Relaxed crystal structures

Na2VO3 (C2/c), relaxed in r2SCAN:
{"group": "C2/c", "cell": {"a": 5.208, "b": 9.29, "c": 10.822, "beta": 100.95}, "sites": [["Na", "8f", 0.2358, 0.0788, -0.0036], ["Na", "4d", 0.25, 0.25, 0.5], ["Na", "4e", 0, 0.0846, 0.25], ["V", "4e", 0, 0.4249, 0.25], ["V", "4e", 0, 0.7426, 0.25], ["O", "8f", 0.171, 0.2692, 0.15], ["O", "8f", 0.0908, 0.5842, 0.1489], ["O", "8f", 0.1704, 0.9006, 0.1479]]}

Bi2FeO6 (C2/c), relaxed in r2SCAN:
{"group": "C2/c", "cell": {"a": 14.076, "b": 4.419, "c": 8.251, "beta": 107.26}, "sites": [["Bi", "8f", 0.1692, 0.0243, 0.0835], ["Fe", "4e", 0, 0.5345, 0.25], ["O", "8f", 0.0142, 0.2409, 0.914], ["O", "8f", 0.1007, 0.3289, 0.2834], ["O", "8f", 0.2481, 0.4555, 0.1216]]}
